Relaxed structures from a DFT study of the aqueous equilibrium [Ru(OH)(H2O)5]⁺ ⇌ [Ru(OH)2(H2O)4] + H⁺

They can include metastable forms and fragments. Learned potentials proposed many of the starting structures.

A dissolved species (11 H, 6 O and 1 Ru atoms, charge +1, singlet), relaxed in B3LYP-D4 in a continuum of water:
18
pbc="F F F"
Ru -0.053 0.041 -0.024
O 0.093 0.592 -2.094
O -0.198 -0.458 2.059
O 2.084 0.19 0.123
O -2.19 -0.104 -0.193
O 0.177 -2.082 -0.606
O -0.344 2.017 0.505
H 0.446 2.537 0.296
H -0.248 0.358 2.587
H -2.602 0.766 -0.048
H 2.371 0.899 0.723
H -0.425 -2.685 -0.14
H -0.178 1.516 -2.228
H 0.57 -0.938 2.41
H 2.51 0.395 -0.726
H -2.6 -0.686 0.469
H 1.065 -2.432 -0.427
H -0.478 0.074 -2.686

A dissolved species (11 H, 6 O and 1 Ru atoms, charge +1, singlet), relaxed in B3LYP-D4 in a continuum of water:
18
pbc="F F F"
Ru 0.016 -0.042 0.064
O 2.007 0.215 0.832
O -0.843 -0.116 1.943
O -1.97 -0.345 -0.691
O 0.877 0.017 -1.972
O 0.257 -2.169 0.229
O -0.165 2.095 -0.014
H -0.439 0.547 2.521
H -2.605 -0.284 0.044
H 2.193 1.133 1.092
H -0.262 -2.674 -0.418
H -0.941 2.427 0.468
H 1.822 -0.209 -1.989
H 2.176 -0.309 1.633
H -0.074 -2.46 1.097
H -0.253 2.452 -0.913
H -2.262 0.325 -1.331
H 0.464 -0.602 -2.595

A dissolved species (11 H, 6 O and 1 Ru atoms, charge +1, singlet), relaxed in B3LYP-D4 in a continuum of water:
18
pbc="F F F"
Ru -0.05 -0.064 0.088
O -1.132 0.866 -1.515
O -1.229 -1.732 -0.229
O -1.48 0.714 1.494
O 0.958 -0.993 1.745
O 1.384 -0.911 -1.265
O 1.225 1.717 0.391
H -0.597 1.037 -2.308
H 1.184 -1.924 1.581
H -1.876 1.559 1.221
H 1.104 -1.811 -1.509
H -1.378 -2.198 0.606
H 0.748 2.56 0.32
H 1.803 -0.565 1.965
H -2.234 0.106 1.585
H -1.849 0.282 -1.817
H 1.462 -0.438 -2.111
H 1.955 1.794 -0.244

A dissolved species with 12 outer waters (35 H, 18 O and 1 Ru atoms, charge +1, singlet), relaxed in B3LYP-D4 in a continuum of water:
54
pbc="F F F"
Ru -0.008 0.472 0.102
O 0.039 1.177 -1.942
O -0.086 -0.281 2.121
O 2.152 0.501 0.106
O -2.178 0.431 0.086
O -0.125 -1.626 -0.535
O -0.025 2.49 0.751
H 0.609 2.614 1.472
H -0.465 0.346 2.792
H -2.514 1.185 0.633
H 2.537 1.401 -0.075
H -0.851 -2.005 0.013
H 0.224 2.149 -1.954
H 0.806 -0.554 2.437
H 2.55 -0.088 -0.586
H -2.458 -0.398 0.539
H 0.693 -2.138 -0.277
H -0.855 1.041 -2.349
O 1.419 -0.515 -3.654
H 0.696 -1.177 -3.675
H 1.025 0.202 -3.105
O -0.929 -1.97 -3.119
H -1.229 -2.873 -3.3
H -0.639 -1.963 -2.173
O 3.187 -1.193 -1.751
H 2.593 -1.01 -2.532
H 4.095 -1.056 -2.057
O -1.298 1.41 3.849
H -1.838 1.906 3.186
H -1.94 0.934 4.398
O -3.618 -3.983 2.48
H -4.573 -3.853 2.362
H -3.446 -4.863 2.11
O 2.517 -1.044 2.297
H 2.616 -0.362 1.589
H 3.215 -0.872 2.947
O -2.403 2.599 1.659
H -2.856 3.444 1.526
H -1.445 2.699 1.3
O -2.125 -2.01 1.281
H -2.655 -2.717 1.718
H -1.495 -1.654 1.939
O 2.143 -2.886 0.162
H 2.661 -2.414 -0.528
H 2.362 -2.411 0.991
O 0.752 3.704 -1.341
H 0.4 3.344 -0.444
H 0.327 4.558 -1.503
O 3.209 2.923 -0.476
H 3.861 2.833 -1.188
H 2.424 3.355 -0.893
O -2.424 0.373 -2.711
H -2.066 -0.514 -2.937
H -2.572 0.337 -1.742

A dissolved species with 12 outer waters (35 H, 18 O and 1 Ru atoms, charge +1, singlet), relaxed in B3LYP-D4 in a continuum of water:
54
pbc="F F F"
Ru -0.053 0.023 -0.639
O 0.23 0.36 -2.769
O -0.377 -0.292 1.467
O 2.062 0.24 -0.242
O -2.141 -0.329 -1.077
O 0.263 -2.107 -0.98
O -0.325 2.114 -0.435
H -0.853 2.347 0.341
H -0.116 0.489 2.028
H -2.677 0.451 -1.385
H 2.27 0.887 0.476
H -0.366 -2.664 -0.462
H -0.228 1.209 -2.987
H 0.109 -1.08 1.828
H 2.495 0.625 -1.046
H -2.607 -0.693 -0.288
H 1.151 -2.359 -0.636
H -0.29 -0.333 -3.242
O 2.698 -2.397 0.334
H 2.143 -2.532 1.135
H 2.668 -1.426 0.191
O -2.862 -1.346 1.331
H -3.572 -1.106 1.944
H -2.05 -0.862 1.62
O 0.738 -2.612 2.277
H 0.031 -3.15 1.862
H 0.763 -2.856 3.232
O -1.363 -3.549 0.708
H -2.08 -2.924 0.966
H -1.791 -4.394 0.506
O 1.825 3.488 -0.776
H 0.939 3 -0.62
H 1.606 4.421 -0.917
O -3.568 1.747 -2.052
H -4.113 1.452 -2.797
H -2.794 2.211 -2.459
O -1.603 -1.541 -3.533
H -2.248 -1.245 -4.193
H -1.976 -1.262 -2.667
O -1.15 2.696 -2.767
H -0.859 2.597 -1.787
H -0.846 3.564 -3.07
O 0.324 1.865 2.894
H 0.499 1.696 3.832
H 1.201 2.087 2.498
O 2.623 2.291 1.491
H 3.519 2.454 1.819
H 2.473 2.918 0.737
O 2.821 1.546 -2.505
H 2.509 2.362 -2.049
H 2.011 1.161 -2.892
O 0.876 -3.306 4.941
H 0.291 -2.789 5.518
H 1.766 -3.153 5.298

A dissolved species with 12 outer waters (35 H, 18 O and 1 Ru atoms, charge +1, singlet), relaxed in B3LYP-D4 in a continuum of water:
54
pbc="F F F"
Ru 0.324 -0.24 -0.146
O 0.065 0.461 -2.169
O 0.588 -1.04 1.847
O 2.466 0.015 -0.321
O -1.812 -0.579 0.012
O 0.684 -2.239 -0.918
O 0.076 1.735 0.629
H -0.108 2.353 -0.098
H 0.636 -0.306 2.51
H -2.232 0.212 0.457
H 2.732 0.888 0.061
H -0.051 -2.901 -0.774
H -0.031 1.452 -2.194
H 1.445 -1.527 1.867
H 2.712 0.035 -1.282
H -1.97 -1.333 0.629
H 1.45 -2.612 -0.446
H -0.766 0.085 -2.544
O -1.695 -2.565 1.879
H -2.231 -2.53 2.685
H -0.847 -2.106 2.084
O 2.577 2.475 0.715
H 1.59 2.259 0.805
H 2.897 2.735 1.59
O 0.309 1.254 3.217
H 0.999 1.751 3.68
H 0.231 1.652 2.306
O -2.312 0.825 3.924
H -1.349 1.013 3.83
H -2.628 1.448 4.596
O 2.586 3.799 -1.673
H 2.68 3.424 -0.763
H 2.764 4.747 -1.58
O 2.881 -2.288 1.078
H 3.038 -1.454 0.578
H 3.727 -2.531 1.479
O -1.256 -4.014 -0.476
H -1.603 -3.637 0.358
H -1.945 -3.854 -1.166
O -0.031 3.124 -1.986
H 0.904 3.455 -1.957
H -0.494 3.675 -2.634
O -2.546 1.649 1.246
H -2.611 1.399 2.194
H -1.572 1.811 1.106
O -2.952 -3.503 -2.587
H -3.902 -3.599 -2.415
H -2.806 -2.532 -2.685
O -2.347 -0.803 -2.619
H -3.076 -0.235 -2.911
H -2.326 -0.727 -1.63
O 2.649 0.075 -3.018
H 2.82 -0.79 -3.421
H 1.668 0.139 -2.947

A dissolved species (10 H, 6 O and 1 Ru atoms, singlet), relaxed in B3LYP-D4 in a continuum of water:
17
pbc="F F F"
Ru 0.037 0.05 -0.079
O -0.964 -1.845 -0.66
O -2.013 0.331 0.197
O 0.896 1.858 0.525
O 0.304 -0.606 1.951
O 2.223 -0.111 -0.447
O -0.211 0.759 -2.1
H 0.638 0.125 2.5
H -2.221 0.449 1.135
H 2.699 -0.671 0.186
H -1.794 -1.408 -0.337
H -1.121 1.062 -2.26
H 0.655 2.577 -0.078
H -0.532 -0.869 2.372
H -0.801 -2.587 -0.057
H 2.26 0.81 -0.077
H -0.056 0.074 -2.771

A dissolved species with 12 outer waters (34 H, 18 O and 1 Ru atoms, singlet), relaxed in B3LYP-D4 in a continuum of water:
53
pbc="F F F"
Ru -0.345 0.279 -1.643
O -0.807 -1.83 -2.05
O -2.277 0.456 -0.787
O 0.092 2.317 -1.238
O 0.589 -0.402 0.189
O 1.627 0 -2.599
O -1.186 0.931 -3.513
H 1.295 0.175 0.572
H -2.301 1.196 -0.159
H 2.007 -0.828 -2.232
H -1.467 -2.112 -1.373
H -2.157 0.744 -3.534
H -0.267 2.843 -1.968
H -0.002 -0.687 0.934
H -0.002 -2.352 -1.866
H 2.211 0.74 -2.303
H -0.758 0.453 -4.26
O -1.06 -1.27 2.157
H -1.756 -1.577 1.529
H -1.32 -0.371 2.482
O -3.777 0.474 -2.887
H -4.331 1.267 -2.935
H -3.292 0.529 -1.994
O -1.416 2.822 0.81
H -1.563 3.776 0.881
H -0.789 2.686 0.019
O 2.681 1.126 1.058
H 2.792 1.615 0.201
H 3.459 0.553 1.132
O 1.334 -1.745 3.482
H 0.462 -1.747 3.032
H 1.186 -2.182 4.35
O 1.025 -2.954 5.984
H 0.843 -3.906 5.925
H 0.274 -2.596 6.483
O -2.623 -1.918 0.018
H -3.55 -2.194 -0.035
H -2.591 -0.92 -0.248
O 2.618 2.212 -1.393
H 3.033 3.02 -1.727
H 1.597 2.383 -1.342
O 1.461 1.018 3.609
H 1.469 0.03 3.642
H 1.886 1.223 2.752
O -1.264 1.291 3.071
H -0.304 1.266 3.301
H -1.31 1.866 2.269
O 0.583 -0.397 -5.129
H 1.01 0.116 -5.831
H 1.137 -0.255 -4.328
O 1.846 -2.376 -1.21
H 1.509 -1.806 -0.479
H 2.49 -2.983 -0.817

A dissolved species with 12 outer waters (34 H, 18 O and 1 Ru atoms, singlet), relaxed in B3LYP-D4 in a continuum of water:
53
pbc="F F F"
Ru 0.015 0.275 0.41
O -1.092 -1.594 0.023
O -1.892 1.115 0.853
O 1.045 2.071 0.868
O 0.115 -0.369 2.49
O 1.97 -0.626 -0.052
O -0.052 0.94 -1.641
H 0.313 0.449 3.03
H -1.792 1.806 1.531
H 2.207 -1.238 0.687
H -1.731 -1.66 0.772
H -0.846 1.514 -1.755
H 0.556 2.843 0.539
H -0.776 -0.665 2.76
H -0.534 -2.413 0.053
H 2.651 0.098 -0.067
H -0.126 0.226 -2.318
O -0.279 -1.112 -3.452
H -0.322 -0.919 -4.401
H -1.181 -1.425 -3.182
O 1.757 -2.396 -2.114
H 1.929 -1.691 -1.442
H 1.044 -2.017 -2.679
O -2.199 2.529 -1.229
H -2.208 1.937 -0.38
H -3.097 2.535 -1.589
O 1.984 -2.404 2.027
H 1.491 -3.011 1.434
H 1.302 -1.786 2.369
O -0.833 4.385 0.222
H -0.891 5.307 -0.069
H -1.397 3.865 -0.402
O -2.592 -1.787 -2.256
H -2.89 -2.705 -2.336
H -2.111 -1.745 -1.392
O 3.376 1.653 -0.089
H 4.026 1.783 0.617
H 2.474 1.944 0.306
O -1.625 3.476 2.705
H -2.439 3.911 2.998
H -1.374 3.925 1.862
O 0.589 -3.718 -0.041
H 1.026 -3.415 -0.878
H 0.254 -4.611 -0.212
O 4.014 -3.026 -3.561
H 3.203 -2.816 -3.038
H 4.132 -3.982 -3.458
O 0.742 2.035 3.433
H -0.097 2.528 3.516
H 0.94 2.133 2.436
O -2.655 -0.979 2.138
H -3.603 -1.085 2.298
H -2.523 -0.089 1.656

A dissolved species with 12 outer waters (34 H, 18 O and 1 Ru atoms, singlet), relaxed in B3LYP-D4 in a continuum of water:
53
pbc="F F F"
Ru 0.011 -0.041 0.028
O -0.691 -2.021 -0.63
O -2.017 0.597 0.079
O 0.697 1.864 0.671
O -0.086 -0.677 2.103
O 2.11 -0.696 -0.111
O 0.192 0.601 -2.031
H -0.044 0.126 2.678
H -2.208 1.093 0.898
H 2.339 -1.21 0.702
H -1.639 -2.128 -0.371
H -0.59 1.165 -2.246
H 0.263 2.582 0.175
H -0.921 -1.157 2.353
H -0.182 -2.784 -0.263
H 2.679 0.112 -0.123
H 0.141 -0.174 -2.635
O -2.353 -1.99 2.749
H -2.801 -1.962 1.865
H -2.173 -2.928 2.914
O -3.201 -1.626 0.218
H -4.054 -1.66 -0.238
H -2.829 -0.658 0.14
O 2.231 3.456 -2.292
H 2.8 4.236 -2.372
H 2.641 2.911 -1.577
O -0.249 4.055 -1.089
H 0.587 3.872 -1.573
H -0.92 3.462 -1.493
O 0.012 1.817 3.1
H 0.352 1.955 2.13
H 0.635 2.249 3.701
O 2.142 -2.306 2.095
H 1.329 -1.783 2.282
H 1.821 -3.034 1.52
O -2.037 2.12 -1.959
H -2.156 1.529 -1.122
H -2.843 2.046 -2.489
O 3.067 1.834 -0.219
H 2.127 1.926 0.213
H 3.702 2.194 0.417
O 0.059 -1.879 -3.222
H -0.387 -2.077 -2.362
H -0.54 -2.182 -3.92
O 2.441 -2.733 -1.961
H 1.708 -2.561 -2.587
H 2.431 -1.936 -1.381
O -2.656 1.998 2.583
H -1.714 2.041 2.876
H -2.895 2.915 2.382
O 1.096 -3.955 0.089
H 1.64 -3.692 -0.697
H 0.933 -4.906 0.003
